Relaxed crystal structures

Zr2Al4C5 (R-3m), relaxed in r2SCAN+rVV10:
{"group": "R-3m", "cell": {"a": 3.338, "c": 40.958}, "sites": [["Zr", "6c", 0, 0, 0.3664], ["Al", "6c", 0, 0, 0.0891], ["Al", "6c", 0, 0, 0.1891], ["C", "3a", 0, 0, 0], ["C", "6c", 0, 0, 0.1363], ["C", "6c", 0, 0, 0.2662]]}

KC8 (R3m), relaxed in r2SCAN+rVV10:
{"group": "R3m", "cell": {"a": 4.949, "c": 15.989}, "sites": [["K", "3a", 0, 0, 0], ["C", "9b", 0.1667, 0.8333, 0.1644], ["C", "9b", 0.8334, 0.1666, 0.1636], ["C", "3a", 0, 0, 0.4954], ["C", "3a", 0, 0, 0.8261]]}

LiC8 (R3m), relaxed in r2SCAN+rVV10:
{"group": "R3m", "cell": {"a": 4.956, "c": 11.406}, "sites": [["Li", "3a", 0, 0, 0], ["C", "9b", 0.1674, 0.8326, 0.1552], ["C", "9b", 0.8331, 0.1669, 0.1544], ["C", "3a", 0, 0, 0.4871], ["C", "3a", 0, 0, 0.8168]]}

SrC6H (R3m), relaxed in r2SCAN+rVV10:
{"group": "R3m", "cell": {"a": 4.289, "c": 15.905}, "sites": [["Sr", "3a", 0, 0, 0], ["H", "3a", 0, 0, 0.335], ["C", "18c", 0.3335, 0.0001, 0.5008]]}

NaC8 (R3m), relaxed in r2SCAN+rVV10:
{"group": "R3m", "cell": {"a": 4.956, "c": 13.852}, "sites": [["Na", "3a", 0, 0, 0], ["C", "9b", 0.1671, 0.8329, 0.1619], ["C", "9b", 0.8332, 0.1668, 0.1612], ["C", "3a", 0, 0, 0.4939], ["C", "3a", 0, 0, 0.8243]]}

KNaC6Cl (R3m), no spin, relaxed in r2SCAN+rVV10:
{"group": "R3m", "cell": {"a": 4.301, "c": 24.459}, "sites": [["Na", "3a", 0, 0, 0.0926], ["Cl", "3a", 0, 0, 0.8152], ["K", "3a", 0, 0, 0.5597], ["C", "18c", 0.3334, 0, -0.0011]]}

KNaC6Cl (R3m), relaxed in r2SCAN+rVV10:
{"group": "R3m", "cell": {"a": 4.301, "c": 24.454}, "sites": [["Na", "3a", 0, 0, 0.0926], ["Cl", "3a", 0, 0, 0.8152], ["K", "3a", 0, 0, 0.5597], ["C", "18c", 0.3334, 0, -0.0011]]}

Li2C6I (R3m), relaxed in r2SCANh:
{"group": "R3m", "cell": {"a": 4.287, "c": 21.775}, "sites": [["Li", "3a", 0, 0, 0.0895], ["Li", "3a", 0, 0, 0.2433], ["I", "3a", 0, 0, 0.8326], ["C", "18c", 0.3334, 0.0001, -0.0005]]}

Li2C6I (R3m), relaxed in r2SCAN+rVV10:
{"group": "R3m", "cell": {"a": 4.296, "c": 21.429}, "sites": [["Li", "3a", 0, 0, 0.09], ["Li", "3a", 0, 0, 0.2432], ["I", "3a", 0, 0, 0.833], ["C", "18c", 0.3334, 0.0001, -0.0003]]}
